Relaxed surfaces of MgP2Si3 (I-4m2)

Miller indices refer to the conventional cell with roughly a = 3.9 Å, c = 16.8 Å. A slab's termination, or an adsorbate's site, needn't be the most stable one. Unless it was free, the lattice is the bulk crystal's, which may come from another functional.

A (112) slab (5 Mg, 10 P and 15 Si atoms), relaxed in r2SCAN with the first 12 atoms held:
30
Lattice="5.383 0 0 0 8.9904 0 0 0 27.0821" pbc="T T F"
P 1.346 6.23 11.322
Si 0 1.984 11.4
Si 2.691 4.589 12.218
P 4.037 0.343 12.296
Si 1.346 2.884 13.093
Mg 0 7.379 13.093
P 4.037 5.424 13.89
Si 2.691 1.178 13.968
Si 0 3.784 14.786
P 1.346 8.528 14.864
Si 4.037 2.078 15.661
Mg 2.691 6.573 15.661
P 3.987 2.77 7.363
Mg 4.853 0.536 8.205
P 4.011 7.225 8.476
Si 0.216 3.863 8.59
Si 2.374 2.834 9.023
Si 0.042 5.946 9.44
P 1.306 0.99 9.815
Si 3.999 3.683 10.491
Mg 2.81 8.092 10.487
Si 0.031 0.312 16.51
P 1.237 4.695 16.456
Si 2.532 3.018 17.306
P 4.147 7.697 17.514
Si 1.326 1.249 18.205
Mg 5.052 5.465 18.221
Si 4.579 1.804 19.049
Si 3.16 0.015 19.102
P 3.547 3.754 19.224

A (110) slab (10 Mg, 20 P and 30 Si atoms), relaxed in r2SCAN:
60
Lattice="5.383 0 0 0 17.1561 0 0 0 27.7774" pbc="T T F"
Si 2.341 3.39 7.23
Mg 0.339 16.851 7.654
Si 0.916 5.075 7.901
P 4.642 10.837 8.206
P 1.837 7.035 8.312
P 4.271 15.12 8.404
P 1.469 1.677 8.493
Si 4.167 4.268 8.493
Si 0.844 11.888 9.431
Mg 0.146 8.656 9.504
Si 3.133 11.693 9.554
Mg 3.014 16.969 9.739
Si 2.983 5.773 9.825
Si 0.041 2.844 9.872
Si 0.08 14.159 10.038
Si 1.491 4.345 11.051
P 4.249 7.152 11.116
P 4.086 1.576 11.207
P 1.172 10.461 11.203
P 1.458 15.546 11.185
Si 3.952 12.971 11.349
Si 0.137 5.741 12.404
Mg 2.692 8.696 12.377
Si 2.774 2.953 12.453
Mg 0.064 17.129 12.572
Si 5.226 11.556 12.716
Si 2.597 14.295 12.695
Si 4.163 4.358 13.735
P 1.496 1.645 13.817
P 1.403 7.027 13.798
P 3.887 10.223 13.96
Si 1.22 12.936 14.042
P 3.98 15.605 13.979
Si 0.157 2.978 15.061
Si 2.786 5.717 15.082
Mg 5.318 8.551 15.205
Si 2.609 11.531 15.324
Mg 2.691 0.118 15.4
Si 5.246 14.319 15.374
Si 1.431 4.393 16.429
P 4.211 1.883 16.574
P 3.925 6.968 16.592
P 1.297 10.154 16.571
Si 3.892 12.923 16.726
P 1.134 15.73 16.661
Si 5.303 5.581 17.739
Si 5.342 11.422 17.905
Mg 2.369 8.391 18.038
Si 2.4 14.351 17.952
Si 2.25 3.115 18.224
Mg 5.237 0.078 18.274
Si 4.539 3.31 18.346
P 3.914 10.255 19.285
Si 1.216 12.846 19.285
P 1.112 6.542 19.374
P 3.546 15.614 19.466
P 0.741 2.259 19.571
Si 4.467 13.653 19.876
Mg 5.044 8.273 20.123
Si 3.042 11.968 20.547

A (112) slab (5 Mg, 10 P and 15 Si atoms), relaxed in r2SCAN:
30
Lattice="5.383 0 0 0 8.9904 0 0 0 26.3426" pbc="T T F"
P 1.663 1.783 7.348
Si 3.647 5.486 7.686
Si 3.408 3.169 7.94
Mg 2.497 8.556 8.276
P 1.608 6.103 8.634
Si 0.022 2.144 8.878
P 4.289 0.344 9.818
Si 2.907 4.677 9.888
Mg 0.274 7.322 10.469
Si 1.431 2.956 10.619
Si 2.861 1.21 11.409
P 4.364 5.437 11.464
P 1.588 8.509 12.278
Si 0.221 3.793 12.432
Si 4.174 2.078 13.171
Mg 2.933 6.573 13.171
Si 0.221 0.363 13.91
P 1.588 4.637 14.064
Si 2.861 2.946 14.934
P 4.364 7.709 14.879
Si 1.431 1.199 15.724
Mg 0.274 5.824 15.874
P 4.289 3.812 16.525
Si 2.907 8.469 16.454
Si 0.022 2.012 17.465
P 1.608 7.043 17.709
Mg 2.497 4.59 18.067
Si 3.408 0.987 18.403
Si 3.647 7.66 18.657
P 1.663 2.372 18.995

A (001) slab (4 Mg, 8 P and 12 Si atoms), relaxed in r2SCAN:
24
Lattice="5.383 0 0 0 5.383 0 0 0 31.4761" pbc="T T F"
Mg 0 0 8.051
P 1.588 1.588 8.752
P 3.795 3.795 8.752
Si 2.691 0 10.074
Si 0 2.691 10.074
Si 4.055 1.328 11.452
Si 1.328 4.055 11.452
Si 0 0 12.839
Si 2.691 2.691 12.793
P 1.356 1.356 14.112
P 4.027 4.027 14.112
Mg 2.691 0 15.738
Mg 0 2.691 15.738
P 4.047 1.336 17.364
P 1.336 4.047 17.364
Si 2.691 2.691 18.637
Si 0 0 18.683
Si 1.363 1.363 20.025
Si 4.02 4.02 20.025
Si 2.691 0 21.402
Si 0 2.691 21.402
P 4.28 1.103 22.724
P 1.103 4.28 22.724
Mg 2.691 2.691 23.425

A (116) slab (6 Mg, 12 P and 18 Si atoms), relaxed in r2SCAN:
36
Lattice="5.383 0 0 0 11.7805 0 0 0 24.3886" pbc="T T F"
P 1.725 0.445 7.048
Si 1.265 8.566 7.022
P 0.988 4.856 7.31
Mg 2.455 2.795 7.541
Si 2.236 6.644 7.809
Si 2.579 10.399 7.764
Mg 0.161 0.731 9.032
Si 0.145 8.422 9.151
P 4.291 10.356 9.162
Si 5.362 4.69 9.344
Si 4.036 6.598 9.298
P 4.09 2.813 9.384
P 1.387 8.535 11.089
Si 1.398 4.767 11.22
Mg 2.761 10.652 11.188
P 1.385 0.981 11.26
Si 2.737 2.83 11.252
Si 2.733 6.701 11.262
Si 0.042 0.969 13.127
Si 0.046 4.839 13.136
P 4.076 6.689 13.129
Si 4.089 2.903 13.168
Mg 0.07 8.799 13.201
P 4.078 10.915 13.3
Si 2.671 2.98 15.044
P 1.399 4.857 15.005
Si 1.344 1.072 15.091
P 1.6 9.094 15.226
Si 2.837 11.029 15.237
Mg 2.852 6.939 15.356
Si 4.928 1.026 16.579
Si 5.271 9.051 16.624
Mg 5.147 4.875 16.847
P 3.68 2.814 17.079
P 4.416 7.225 17.34
Si 3.957 10.885 17.367

A (103) slab (5 Mg, 10 P and 15 Si atoms), relaxed in r2SCAN with the first 6 atoms held:
30
Lattice="3.8063 0 0 -1.9032 10.3044 0 0 0 27.9311" pbc="T T F"
Si 0 0.489 13.497
Mg 1.903 3.977 13.533
Si 0 7.466 13.568
P 1.903 1.569 14.216
Si 1.903 8.602 14.325
P 0 5.331 14.434
Si 1.903 1.256 7.011
Mg 1.903 8.296 7.525
Si 0 4.592 7.632
P 1.903 5.788 7.596
Si 0 2.321 7.922
P 0 9.598 8.211
Si 0 2.617 10.273
Mg 1.903 6.086 10.309
Si 0 9.553 10.484
P 1.903 3.692 11
Si 0 0.422 11.164
P 0 7.42 11.267
Si 0 5.361 16.643
Mg 1.903 1.752 16.713
Si 1.903 8.648 16.81
P 0 3.251 17.35
Si 1.903 6.367 17.573
P 0 9.702 17.617
Si 0 3.671 19.558
Si 1.903 5.127 19.67
Mg 1.903 0.405 20.093
Si 1.903 7.16 20.758
P 0 1.924 20.864
P 0 8.265 21.261

A (103) slab (5 Mg, 10 P and 15 Si atoms), relaxed in r2SCAN with the first 6 atoms held:
30
Lattice="3.8063 0 0 -1.9032 10.3044 0 0 0 27.9311" pbc="T T F"
Si 0 0.489 13.497
Mg 1.903 3.977 13.533
Si 0 7.466 13.568
P 1.903 1.569 14.216
Si 1.903 8.602 14.325
P 0 5.331 14.434
Si 1.903 1.383 7.062
P 1.903 5.899 7.462
Mg 1.903 8.4 7.523
Si 0 4.751 7.866
Si 0 2.446 7.969
P 0 9.698 8.223
Mg 1.903 6.095 10.227
Si 0 2.611 10.309
Si 0 9.56 10.499
P 1.903 3.715 11.003
Si 0 0.423 11.18
P 0 7.417 11.263
Si 0 5.349 16.641
Mg 1.903 1.755 16.702
Si 1.903 8.642 16.803
P 0 3.24 17.35
Si 1.903 6.362 17.576
P 0 9.7 17.61
Si 0 3.676 19.547
Si 1.903 5.134 19.671
Mg 1.903 0.38 20.073
Si 1.903 7.164 20.762
P 0 1.94 20.878
P 0 8.266 21.27

A (100) slab (6 Mg, 12 P and 18 Si atoms), relaxed in r2SCAN:
36
Lattice="3.8063 0 0 0 17.1561 0 0 0 23.8358" pbc="T T F"
P 1.903 6.884 6.743
Si 1.903 12.739 6.998
P 1.903 1.893 7.06
Mg 0 0.372 7.438
Si 0 5.908 7.495
Si 0 11.724 7.844
Mg 1.903 8.383 8.902
Si 1.903 14.158 8.894
P 0 15.484 8.879
Si 1.903 2.86 9.026
Si 0 4.249 9.127
P 0 9.992 9.221
P 1.903 1.596 10.929
Si 1.903 12.833 10.873
Mg 0 17.071 10.919
Si 0 5.608 11.04
P 1.903 6.913 10.956
Si 0 11.425 11.006
Si 1.903 2.847 12.83
Si 1.903 14.186 12.796
Mg 1.903 8.493 12.917
P 0 10.174 12.907
P 0 15.491 12.88
Si 0 4.255 12.963
P 1.903 1.414 14.615
Si 1.903 12.827 14.709
Si 0 11.438 14.81
Si 0 5.58 14.942
Mg 0 16.962 14.934
P 1.903 6.906 14.957
Si 1.903 3.146 15.992
Si 1.903 14.486 16.341
Mg 1.903 8.951 16.397
Si 0 4.161 16.838
P 0 10.471 16.775
P 0 15.462 17.093

A (112) slab (10 Mg, 20 P and 30 Si atoms), relaxed in r2SCAN:
60
Lattice="5.383 0 0 0 17.9808 0 0 0 27.9778" pbc="T T F"
P 3.592 9.376 7.82
Si 3.17 13.169 7.948
P 4.908 1.518 8.001
Si 4.576 11.365 8.027
Mg 4.95 7.432 8.815
Si 1.316 11.956 8.842
Mg 4.916 17.12 9.034
Si 3.463 2.566 9.363
P 4.197 14.595 9.448
Si 1.174 1.916 9.533
P 4.292 4.892 9.541
Si 2.465 10.097 9.66
P 1.24 8.331 10.478
Si 0.046 12.948 10.544
P 1.266 17.857 10.694
Si 0.263 3.662 10.925
Mg 2.826 6.368 11.198
Si 3.983 11.126 11.247
Mg 2.663 15.683 11.263
Si 4.015 2.209 11.656
Si 5.347 9.358 12.102
P 1.411 13.709 12.209
Si 5.272 0.408 12.442
P 1.521 4.691 12.444
P 4.035 7.721 12.966
Si 2.694 12 13.04
P 3.967 16.691 13.204
Si 2.678 2.993 13.374
Si 1.283 10.272 13.816
Mg 5.28 5.767 13.989
Mg 5.371 14.758 13.989
Si 1.283 1.262 14.162
Si 2.678 8.541 14.604
P 3.967 12.825 14.773
Si 2.694 17.515 14.938
P 4.035 3.814 15.012
P 1.521 6.843 15.534
Si 5.272 11.127 15.536
P 1.411 15.806 15.769
Si 5.347 2.177 15.876
Si 4.015 9.326 16.321
Si 3.983 0.408 16.731
Mg 2.663 13.833 16.715
Mg 2.826 5.167 16.78
Si 0.263 7.873 17.053
P 1.266 11.659 17.284
Si 0.046 16.568 17.434
P 1.24 3.203 17.499
Si 2.465 1.437 18.318
P 4.292 6.643 18.437
Si 1.174 9.619 18.445
P 4.197 14.921 18.53
Si 3.463 8.969 18.615
Mg 4.916 12.395 18.944
Si 1.316 17.559 19.136
Mg 4.95 4.103 19.162
Si 4.576 0.17 19.951
P 4.908 10.016 19.976
Si 3.17 16.346 20.03
P 3.592 2.158 20.158
